Relaxed structures from a DFT study of these cases:
- a regular Si-Si bond with added H near the interface of SiO2 on Si(001)
- a regular Si-Si bond near the interface of SiO2 on Si(001)

They can include metastable forms and reference structures, such as a clean host or a free molecule. Learned potentials proposed many of the starting structures, and made any amorphous part.

A periodic cell (H7O86Si166, charge +1), relaxed in r2SCAN:
259
Lattice="12.1738 0 0 0 12.1738 0 -0.3008 0.1299 29.8115" pbc="T T T"
O 5.958 6.064 0.095
Si 9.348 11.246 0.104
O 3.815 1.393 0.2
Si 2.47 8.955 0.408
Si 2.265 0.924 0.533
O 10.386 10.069 0.477
Si 7.101 10.574 0.622
Si 5.286 1.922 0.708
Si 11.913 3.909 0.738
Si 4.463 5.549 0.654
Si 7.413 6.601 0.725
Si 11.749 7.69 0.657
Si 9.568 3.283 0.901
O 9.874 0.312 0.984
Si 2.324 10.986 1.679
Si 3.514 7.345 1.833
Si 6.107 0.081 1.931
Si 1.121 2.429 1.948
Si 7.197 8.606 1.942
Si 10.903 9.44 1.931
Si 8.414 4.952 2.048
Si 12.103 5.867 1.988
Si 4.816 3.735 2.079
Si 9.661 1.383 2.212
Si 0.516 10.422 3.163
Si 4.169 11.561 3.152
Si 2.915 3.14 3.323
Si 1.764 6.644 3.269
Si 5.32 8.008 3.252
Si 9.041 9.091 3.341
Si 7.805 0.685 3.433
Si 11.58 1.781 3.444
Si 6.635 4.282 3.422
Si 10.248 5.56 3.394
Si 1.12 8.553 4.547
Si 3.543 1.22 4.569
Si 4.75 9.807 4.636
Si 10.873 3.675 4.694
Si 2.361 4.917 4.729
Si 5.991 6.18 4.653
Si 8.44 10.962 4.676
Si 12.123 12.112 4.725
Si 7.206 2.477 4.793
Si 9.649 7.343 4.772
Si 1.777 0.609 6.023
Si 5.33 1.834 6.026
Si 4.198 5.529 6.047
Si 11.521 7.973 6.027
Si 2.927 9.156 5.978
Si 6.593 10.369 6.018
Si 9.063 3.072 6.084
Si 0.516 4.306 6.051
Si 7.798 6.735 6.07
Si 10.261 11.557 6.052
Si 9.668 1.229 7.404
Si 1.139 2.455 7.374
Si 4.775 3.676 7.387
Si 8.427 4.902 7.421
Si 12.097 6.135 7.397
Si 3.563 7.355 7.385
Si 7.202 8.561 7.417
Si 10.877 9.757 7.426
Si 2.355 10.966 7.387
Si 5.984 12.196 7.386
Si 7.821 0.639 8.74
Si 2.953 3.078 8.745
Si 11.492 1.857 8.75
Si 6.597 4.272 8.765
Si 10.267 5.522 8.756
Si 1.75 6.726 8.754
Si 5.385 7.94 8.774
Si 9.04 9.145 8.779
Si 0.529 10.394 8.765
Si 4.17 11.573 8.754
Si -0.077 0.053 10.124
Si 3.559 1.246 10.098
Si 7.231 2.458 10.121
Si 10.895 3.693 10.113
Si 2.37 4.899 10.118
Si 5.984 6.094 10.139
Si 9.634 7.305 10.143
Si 1.121 8.548 10.1
Si 4.782 9.766 10.124
Si 8.432 10.998 10.108
Si 1.744 0.66 11.489
Si 5.389 1.845 11.453
Si 9.06 3.103 11.473
Si 0.565 4.277 11.479
Si 4.167 5.495 11.527
Si 7.812 6.679 11.515
Si 11.476 7.926 11.466
Si 2.946 9.137 11.451
Si 6.608 10.396 11.47
Si 10.256 11.625 11.464
Si 9.678 1.297 12.829
Si -0.035 6.102 12.818
Si 7.185 8.548 12.797
Si 10.829 9.766 12.777
Si 2.33 10.96 12.777
Si 5.994 12.223 12.836
Si 1.185 2.483 12.898
Si 4.806 3.638 12.856
Si 8.443 4.865 12.925
Si 3.53 7.347 12.864
Si 8.988 9.196 14.13
Si 0.498 10.323 14.099
Si 4.14 11.549 14.14
Si 7.828 0.747 14.169
Si 11.495 1.901 14.219
Si 10.353 5.513 14.195
Si 5.372 7.977 14.178
Si 3.05 3.01 14.293
Si 6.578 4.225 14.288
Si 1.735 6.696 14.261
Si 9.719 7.402 15.449
Si 8.368 11.066 15.447
Si -0.101 12.153 15.428
Si 5.978 6.162 15.503
Si 3.591 1.1 15.634
Si 10.924 3.712 15.643
Si 2.507 4.889 15.609
Si 1.049 8.545 15.571
Si 4.772 9.78 15.564
Si 7.154 2.393 15.757
Si 7.944 6.587 16.668
Si 10.279 11.441 16.733
Si 1.777 0.103 16.814
Si 2.828 9.353 16.835
Si 6.441 10.926 16.79
Si 8.896 3.553 16.899
Si 0.683 4.325 16.932
Si 11.249 8.466 16.901
Si 5.542 1.05 17.003
Si 4.305 5.57 17.029
O 8.299 5.063 17.156
O 10.73 9.961 17.273
O 2.322 10.822 17.339
O 0.405 5.788 17.597
H 4.796 4.348 17.736
H 10.033 0.157 17.9
O 7.843 7.619 17.93
O 1.268 0.772 18.21
O 1.035 3.362 18.208
O 3.063 8.424 18.183
O 6.885 10.16 18.189
O 9.25 3.099 18.439
O 11.348 7.848 18.413
Si 4.139 7.298 18.666
Si 11.723 6.348 18.844
Si 7.024 8.675 18.826
Si 1.592 2.103 19.048
O 10.39 5.466 19.008
O 5.532 8.075 18.986
Si 4.612 1.359 19.198
O 3.203 2.205 19.24
Si 9.686 4.145 19.604
O 4.331 12.035 19.805
O 3.714 6.711 20.149
O 5.624 2.146 20.199
O 0.445 6.331 20.174
O 7.827 8.815 20.222
O 8.412 4.637 20.446
O 0.804 1.979 20.46
O 10.769 3.414 20.523
H 2.131 11.023 20.59
O 6.075 5.725 20.803
Si 3.464 11.405 21.045
O 8.009 1.472 21.069
H 2.409 8.002 21.101
O 8.73 11.143 21.145
O 10.604 0.87 21.152
Si 11.555 2.192 21.19
Si 4.71 6.362 21.397
Si 6.56 2.027 21.509
Si 7.271 4.918 21.521
Si 8.124 9.698 21.54
Si 9.117 0.446 21.649
Si 0.564 6.93 21.661
O 4.214 10.108 21.666
O 1.735 8.032 21.789
O 6.736 3.514 22.132
O 11.337 7.623 22.068
O 3.355 0.361 22.208
O 5.071 7.707 22.209
O 6.731 9.829 22.341
O 4.029 5.247 22.351
O 9.199 9.015 22.521
O 5.876 1.071 22.638
O 0.813 5.656 22.634
Si 5.236 9.272 22.579
O 11.811 2.636 22.73
O 7.783 5.828 22.773
Si 4.352 1.132 23.211
O 3.923 2.686 23.204
O 10.005 4.567 23.179
Si 10.406 8.232 23.217
O 9.023 0.556 23.268
Si 3.901 4.234 23.601
Si 11.033 3.506 23.844
Si 8.992 5.645 23.818
O 9.756 7.03 24.115
Si 1.101 5.309 24.174
O 11.288 9.151 24.225
O 4.959 9.446 24.18
O 2.486 4.514 24.325
O 11.292 0.231 24.463
Si 9.851 0.947 24.586
O 4.258 0.442 24.683
O -0.077 4.335 24.741
O 5.068 4.522 24.71
O 10.116 2.535 24.755
O 1.152 6.68 25.014
O 1.699 11.989 24.962
O 4.794 7.067 25.142
O 8.456 5.083 25.255
Si 5.418 8.531 25.433
O 7.051 8.5 25.569
Si 0.223 12.157 25.603
Si 11.185 9.377 25.832
Si 3.091 12.279 25.754
O 9.06 0.471 25.894
Si 4.935 5.643 25.868
O 9.59 9.404 26.111
O -0.245 10.748 26.302
Si 1.131 7.384 26.464
O 2.265 8.534 26.5
O 0.313 1.321 26.557
Si 7.696 5 26.642
O 11.861 8.122 26.631
Si 8.058 9.274 26.576
O 2.913 1.405 26.717
O 6.315 5.782 26.74
O 3.309 11.018 26.74
O 3.706 5.265 26.815
O 7.452 10.757 26.787
O 4.824 8.992 26.872
O 7.442 3.527 27.169
Si 8.283 12.093 27.173
Si 3.327 9.492 27.258
Si 1.56 1.929 27.447
H 9.739 5.632 27.536
O 1.746 3.554 27.602
O 1.379 6.205 27.572
O 8.808 5.853 27.714
O 7.275 1.024 27.773
Si 2.47 5.006 27.821
O 8.114 8.441 27.977
O 9.322 11.7 28.345
Si 7.282 2.497 28.421
O 3.028 9.378 28.845
O 1.272 1.214 28.874
Si 8.699 7.268 28.899
H -0.186 4.285 29.129
H 6.017 10.476 29.189
O 5.898 2.616 29.251
O 8.577 2.844 29.313
O 3.126 5.153 29.295
O 10.259 7.427 29.312
O 0.671 8.459 29.807

A periodic cell (H7O86Si166, charge +1), relaxed in r2SCAN:
259
Lattice="12.1738 0 0 0 12.1738 0 -0.3008 0.1299 29.8115" pbc="T T T"
O 1.022 8.337 0.012
O 6.021 6.067 0.11
Si 9.347 11.239 0.101
O 3.82 1.396 0.202
Si 2.533 8.972 0.422
O 10.379 10.035 0.439
Si 2.274 0.927 0.535
Si 4.517 5.548 0.637
Si 7.103 10.572 0.624
Si 5.296 1.927 0.698
Si 11.917 3.881 0.709
Si 7.483 6.607 0.739
Si 11.836 7.711 0.714
Si 9.572 3.252 0.883
O 9.912 0.253 1.03
Si 2.345 10.995 1.687
Si 3.552 7.337 1.825
Si 6.118 0.086 1.927
Si 7.21 8.605 1.941
Si 10.893 9.459 1.914
Si 1.13 2.429 1.95
Si 8.436 4.928 2.049
Si 12.104 5.83 1.975
Si 4.834 3.736 2.075
Si 9.679 1.37 2.216
Si 1.777 6.648 3.247
Si 0.526 10.424 3.152
Si 4.187 11.569 3.158
Si 2.929 3.145 3.317
Si 5.341 8.007 3.256
Si 9.047 9.092 3.34
Si 7.815 0.688 3.432
Si 11.592 1.782 3.447
Si 6.65 4.278 3.422
Si 10.256 5.55 3.397
Si 1.128 8.553 4.536
Si 3.555 1.226 4.57
Si 4.763 9.808 4.635
Si 10.89 3.673 4.7
Si 2.368 4.921 4.72
Si 6.007 6.177 4.652
Si 8.453 10.967 4.676
Si -0.04 12.111 4.723
Si 7.217 2.477 4.795
Si 9.664 7.343 4.766
Si 1.789 0.609 6.021
Si 5.341 1.836 6.028
Si 4.206 5.533 6.04
Si 11.534 7.973 6.023
Si 2.937 9.158 5.971
Si 6.606 10.369 6.018
Si 9.074 3.073 6.085
Si 0.53 4.308 6.053
Si 7.812 6.736 6.068
Si 10.272 11.558 6.052
Si 9.68 1.23 7.404
Si 1.151 2.455 7.373
Si 4.782 3.68 7.385
Si 8.439 4.903 7.421
Si -0.065 6.137 7.397
Si 3.572 7.357 7.381
Si 7.215 8.561 7.417
Si 10.888 9.757 7.424
Si 2.365 10.966 7.384
Si 5.995 12.196 7.385
Si 7.831 0.641 8.74
Si 2.964 3.079 8.745
Si 11.503 1.859 8.751
Si 6.605 4.276 8.762
Si 10.278 5.524 8.756
Si 1.761 6.728 8.754
Si 5.395 7.941 8.771
Si 9.052 9.146 8.779
Si 0.539 10.395 8.764
Si 4.18 11.572 8.752
Si -0.067 0.054 10.124
Si 3.569 1.246 10.097
Si 7.238 2.462 10.119
Si 10.904 3.694 10.114
Si 2.379 4.9 10.118
Si 5.992 6.096 10.138
Si 9.644 7.307 10.143
Si 1.13 8.55 10.1
Si 4.792 9.767 10.123
Si 8.443 11 10.107
Si 1.754 0.662 11.489
Si 5.398 1.847 11.453
Si 9.067 3.105 11.473
Si 0.574 4.28 11.48
Si 4.176 5.497 11.527
Si 7.82 6.682 11.515
Si 11.485 7.928 11.466
Si 2.955 9.138 11.451
Si 6.617 10.397 11.469
Si 10.265 11.628 11.464
Si 9.685 1.3 12.829
Si -0.028 6.104 12.819
Si 7.194 8.551 12.797
Si 10.837 9.768 12.777
Si 2.34 10.962 12.778
Si 6.002 12.225 12.835
Si 1.194 2.486 12.899
Si 4.813 3.64 12.857
Si 8.45 4.867 12.925
Si 3.538 7.349 12.864
Si 8.995 9.199 14.131
Si 0.505 10.326 14.099
Si 4.149 11.553 14.142
Si 7.835 0.748 14.169
Si 11.503 1.906 14.218
Si 10.36 5.516 14.195
Si 5.38 7.98 14.178
Si 3.057 3.014 14.296
Si 6.585 4.227 14.289
Si 1.742 6.698 14.262
Si 8.374 11.068 15.449
Si -0.094 12.157 15.425
Si 5.985 6.165 15.503
Si 9.725 7.404 15.45
Si 3.597 1.103 15.637
Si 10.931 3.717 15.643
Si 2.512 4.893 15.613
Si 1.056 8.549 15.571
Si 4.783 9.784 15.565
Si 7.158 2.393 15.757
Si 7.951 6.589 16.67
Si 10.286 11.445 16.732
Si 1.779 0.108 16.816
Si 2.836 9.359 16.83
Si 6.451 10.925 16.799
Si 8.9 3.552 16.897
Si 0.687 4.329 16.938
Si 11.256 8.469 16.901
Si 5.547 1.05 17.008
Si 4.312 5.576 17.03
O 8.301 5.062 17.148
O 10.74 9.965 17.27
O 2.328 10.828 17.334
O 0.412 5.789 17.611
H 4.802 4.354 17.737
H 10.042 0.161 17.898
O 7.851 7.615 17.936
O 1.262 0.77 18.212
O 1.035 3.359 18.207
O 3.074 8.433 18.177
O 6.9 10.156 18.196
O 9.253 3.098 18.435
O 11.351 7.851 18.411
Si 4.146 7.307 18.665
Si 7.037 8.672 18.838
Si 11.719 6.35 18.851
O 10.382 5.47 18.999
O 5.54 8.078 18.991
Si 1.583 2.1 19.055
Si 4.609 1.36 19.201
O 3.195 2.199 19.244
Si 9.678 4.15 19.602
O 4.336 12.033 19.802
O 3.704 6.721 20.141
O 5.617 2.155 20.196
O 0.423 6.337 20.19
O 7.843 8.803 20.234
O 8.395 4.639 20.429
O 0.79 1.984 20.463
O 10.761 3.426 20.524
H 2.134 11.008 20.562
O 6.056 5.716 20.794
Si 3.46 11.395 21.033
O 10.588 0.876 21.142
O 7.991 1.468 21.075
H 2.404 7.985 21.105
O 8.724 11.142 21.129
Si 11.539 2.198 21.193
Si 4.695 6.358 21.391
Si 6.546 2.038 21.512
Si 7.262 4.926 21.515
Si 8.126 9.7 21.549
Si 9.106 0.443 21.643
Si 0.538 6.954 21.671
O 4.207 10.101 21.662
O 1.729 8.035 21.791
O 6.731 3.523 22.131
O 11.322 7.675 22.061
O 3.332 0.349 22.195
O 5.066 7.702 22.199
O 3.992 5.249 22.332
O 6.722 9.83 22.331
O 5.845 1.091 22.637
O 9.195 9.055 22.566
Si 5.231 9.265 22.573
O 11.781 2.635 22.736
O 0.753 5.695 22.667
O 7.777 5.849 22.749
Si 4.315 1.141 23.195
O 3.854 2.687 23.172
O 9.963 4.555 23.196
Si 10.39 8.229 23.239
O 9.017 0.533 23.262
Si 3.852 4.234 23.582
Si 8.95 5.639 23.839
Si 10.995 3.498 23.855
O 9.741 7.019 24.112
Si 1.049 5.315 24.195
O 4.961 9.434 24.175
O 2.444 4.536 24.31
O 11.297 9.101 24.281
O 11.271 0.202 24.485
Si 9.831 0.927 24.588
O 4.228 0.453 24.669
O 5.022 4.491 24.685
O 10.095 2.51 24.761
O -0.109 4.319 24.751
O 1.678 11.977 24.973
O 1.074 6.672 25.074
O 4.794 7.04 25.1
O 8.37 5.098 25.244
Si 5.409 8.499 25.418
O 7.04 8.487 25.587
Si 0.206 12.147 25.621
Si 3.077 12.277 25.749
Si 4.923 5.615 25.842
O 9.032 0.441 25.886
Si 11.162 9.374 25.869
O 9.572 9.403 26.143
O -0.25 10.733 26.333
Si 1.1 7.368 26.52
O 2.203 8.546 26.529
O 0.301 1.312 26.572
Si 8.03 9.271 26.6
O 2.899 1.396 26.72
Si 7.721 5.056 26.706
O 6.261 5.738 26.739
O 3.312 11.008 26.722
O 3.649 5.287 26.761
O 11.807 8.115 26.754
O 7.425 10.752 26.806
O 4.792 8.948 26.852
O 7.454 3.545 27.179
Si 3.316 9.486 27.247
Si 8.251 12.097 27.174
Si 1.551 1.926 27.453
O 1.748 3.55 27.619
O 1.366 6.209 27.637
O 8.714 5.881 27.722
O 7.24 1.029 27.756
Si 2.476 5.004 27.823
O 8.115 8.471 28.018
H 10.893 7.68 28.233
O 9.301 11.725 28.349
Si 7.274 2.509 28.399
Si 8.656 7.14 28.749
O 3.052 9.391 28.843
O 1.271 1.21 28.882
H -0.161 4.269 29.114
O 10.402 7.49 29.085
O 5.891 2.627 29.243
H 6.015 10.472 29.195
O 8.564 2.774 29.333
O 3.187 5.152 29.274

A periodic cell (H7O86Si166, charge +1), relaxed in r2SCAN:
259
Lattice="12.1738 0 0 0 12.1738 0 -0.3008 0.1299 29.8115" pbc="T T T"
Si 9.371 11.25 0.094
O 3.818 1.401 0.19
Si 2.486 8.972 0.392
Si 2.27 0.925 0.525
O 10.412 10.073 0.456
Si 11.767 7.682 0.623
Si 7.119 10.578 0.603
Si 5.301 1.916 0.674
Si 11.923 3.908 0.716
Si 4.37 5.513 0.682
Si 7.592 6.659 0.716
Si 9.581 3.268 0.872
O 9.894 0.293 1.008
Si 2.334 10.991 1.677
Si 3.534 7.371 1.833
Si 6.122 0.081 1.914
Si 1.125 2.432 1.938
Si 7.193 8.618 1.934
Si 10.92 9.432 1.904
Si 8.425 4.93 2.036
Si 12.117 5.867 1.97
Si 4.845 3.714 2.078
Si 9.676 1.387 2.212
Si 4.183 11.565 3.142
Si 0.521 10.421 3.153
Si 2.919 3.142 3.314
Si 1.773 6.637 3.26
Si 5.341 8.005 3.258
Si 9.058 9.091 3.322
Si 7.814 0.691 3.424
Si 11.592 1.783 3.443
Si 6.652 4.292 3.423
Si 10.264 5.559 3.381
Si 1.132 8.555 4.536
Si 3.554 1.222 4.562
Si 4.757 9.812 4.63
Si 10.882 3.677 4.688
Si 2.375 4.918 4.725
Si 6.002 6.18 4.659
Si 8.446 10.962 4.662
Si -0.042 12.11 4.718
Si 7.212 2.477 4.788
Si 9.656 7.342 4.757
Si 1.784 0.612 6.016
Si 5.337 1.837 6.023
Si 0.525 4.309 6.045
Si 4.206 5.53 6.049
Si 11.529 7.972 6.015
Si 2.934 9.158 5.972
Si 6.603 10.369 6.011
Si 10.267 11.556 6.042
Si 9.071 3.075 6.078
Si 7.812 6.738 6.069
Si 9.672 1.228 7.396
Si 1.145 2.456 7.368
Si 4.781 3.676 7.388
Si 8.434 4.902 7.419
Si -0.07 6.137 7.392
Si 3.57 7.358 7.383
Si 7.209 8.563 7.414
Si 10.883 9.757 7.416
Si 2.362 10.969 7.381
Si 5.991 12.196 7.38
Si 7.826 0.64 8.737
Si 11.496 1.858 8.745
Si 2.957 3.08 8.743
Si 6.604 4.273 8.764
Si 10.274 5.524 8.753
Si 1.755 6.729 8.751
Si 5.391 7.942 8.772
Si 9.047 9.147 8.776
Si 0.533 10.396 8.758
Si 4.176 11.574 8.75
Si -0.074 0.054 10.12
Si 3.563 1.247 10.095
Si 7.235 2.459 10.12
Si 10.898 3.693 10.111
Si 2.373 4.901 10.117
Si 5.987 6.095 10.138
Si 9.638 7.307 10.141
Si 1.124 8.552 10.097
Si 4.786 9.768 10.123
Si 8.437 10.999 10.106
Si 2.948 9.14 11.449
Si 1.746 0.662 11.486
Si 5.391 1.846 11.452
Si 9.063 3.105 11.473
Si 0.567 4.279 11.479
Si 4.169 5.497 11.526
Si 7.815 6.682 11.514
Si 11.48 7.929 11.464
Si 6.611 10.398 11.469
Si 10.259 11.628 11.462
Si 9.68 1.299 12.829
Si -0.035 6.105 12.818
Si 7.187 8.55 12.798
Si 10.831 9.769 12.778
Si 2.331 10.963 12.776
Si 5.993 12.224 12.837
Si 1.186 2.485 12.898
Si 4.807 3.639 12.857
Si 8.444 4.868 12.926
Si 3.531 7.349 12.862
Si 8.989 9.199 14.132
Si 0.499 10.328 14.1
Si 4.137 11.553 14.143
Si 7.827 0.749 14.169
Si 11.496 1.905 14.22
Si 10.353 5.517 14.196
Si 5.371 7.98 14.178
Si 3.05 3.012 14.295
Si 6.576 4.228 14.289
Si 1.736 6.698 14.261
Si 8.365 11.068 15.448
Si -0.101 12.157 15.431
Si 5.972 6.165 15.505
Si 9.718 7.404 15.453
Si 3.587 1.103 15.641
Si 10.923 3.716 15.643
Si 2.506 4.891 15.611
Si 1.049 8.549 15.57
Si 4.769 9.783 15.565
Si 7.151 2.394 15.758
Si 7.939 6.591 16.669
Si 10.276 11.444 16.734
Si 1.77 0.106 16.827
Si 2.825 9.354 16.84
Si 6.437 10.929 16.791
Si 8.892 3.555 16.897
Si 0.682 4.327 16.935
Si 11.251 8.469 16.903
Si 5.538 1.053 17.009
Si 4.302 5.572 17.035
O 8.29 5.064 17.147
O 10.73 9.964 17.271
O 2.319 10.824 17.343
O 0.408 5.789 17.601
H 4.794 4.345 17.733
H 10.03 0.16 17.9
O 7.834 7.62 17.932
O 1.258 0.77 18.225
O 1.033 3.358 18.204
O 3.057 8.421 18.184
O 6.878 10.159 18.187
O 9.246 3.104 18.435
O 11.358 7.854 18.413
Si 4.131 7.298 18.679
Si 11.721 6.35 18.846
Si 7.016 8.677 18.831
O 10.378 5.477 18.987
O 5.523 8.078 18.99
Si 1.58 2.104 19.062
Si 4.607 1.362 19.209
O 3.192 2.2 19.249
Si 9.674 4.161 19.597
O 4.338 12.035 19.812
O 5.614 2.162 20.202
O 0.431 6.32 20.18
O 3.701 6.715 20.162
O 7.819 8.822 20.223
O 8.397 4.654 20.429
O 0.788 2.003 20.473
O 10.758 3.443 20.521
H 2.143 11.013 20.594
O 6.055 5.722 20.79
O 10.591 0.888 21.133
O 8.001 1.489 21.058
H 2.393 7.986 21.116
O 8.714 11.16 21.127
Si 3.471 11.406 21.056
Si 11.532 2.216 21.196
Si 4.705 6.364 21.408
Si 6.557 2.047 21.509
Si 7.264 4.937 21.516
Si 8.126 9.712 21.537
Si 9.108 0.46 21.636
Si 0.546 6.916 21.672
O 4.221 10.121 21.697
O 1.712 8.025 21.796
O 6.738 3.532 22.132
O 11.316 7.595 22.079
O 3.352 0.374 22.205
O 5.075 7.714 22.206
O 4.039 5.263 22.387
O 6.739 9.833 22.351
O 9.217 9.044 22.505
O 5.875 1.084 22.634
O 0.807 5.642 22.64
Si 5.247 9.271 22.595
O 11.75 2.66 22.74
O 7.767 5.87 22.746
Si 4.352 1.142 23.207
O 3.919 2.694 23.2
Si 10.392 8.231 23.223
O 9.017 0.568 23.254
O 9.935 4.583 23.263
Si 3.896 4.234 23.625
Si 10.986 3.519 23.878
Si 8.915 5.683 23.866
O 9.71 7.061 24.129
Si 1.085 5.294 24.183
O 11.296 9.145 24.218
O 4.983 9.42 24.201
O 2.474 4.505 24.336
O 11.283 0.232 24.45
Si 9.838 0.941 24.582
O 4.26 0.446 24.677
O 10.095 2.524 24.787
O -0.088 4.324 24.751
O 5.049 4.483 24.76
O 1.699 11.999 24.941
O 1.138 6.665 25.026
O 4.865 7.024 25.15
O 8.263 5.191 25.263
Si 5.451 8.502 25.448
O 7.076 8.478 25.606
Si 0.22 12.158 25.582
Si 3.09 12.27 25.739
Si 11.187 9.386 25.821
O 9.041 0.433 25.874
Si 4.933 5.611 25.907
O 9.595 9.444 26.095
O -0.23 10.752 26.288
O 0.308 1.313 26.548
Si 1.103 7.373 26.472
O 2.266 8.498 26.516
O 11.857 8.142 26.634
Si 8.084 9.265 26.607
O 2.909 1.381 26.723
O 3.315 10.99 26.7
Si 7.726 5.073 26.762
O 3.652 5.301 26.82
O 7.447 10.738 26.823
O 6.219 5.715 26.923
O 4.827 8.951 26.881
O 7.466 3.538 27.164
Si 3.331 9.473 27.241
Si 8.271 12.087 27.168
Si 1.551 1.91 27.438
O 1.734 3.536 27.595
O 1.331 6.199 27.594
O 7.255 1.02 27.751
Si 2.416 5 27.806
O 8.723 5.855 27.779
O 8.184 8.456 28.01
O 9.325 11.735 28.344
Si 7.29 2.5 28.386
H 5.765 6.032 28.782
Si 8.8 7.161 28.768
O 3.048 9.391 28.838
O 1.269 1.204 28.872
H -0.159 4.28 29.117
O 5.897 2.635 29.224
H 6.024 10.476 29.18
O 8.568 2.781 29.327
O 3.096 5.136 29.288
O 10.323 7.418 29.285
O 5.683 6.182 29.755
O 0.701 8.459 29.802
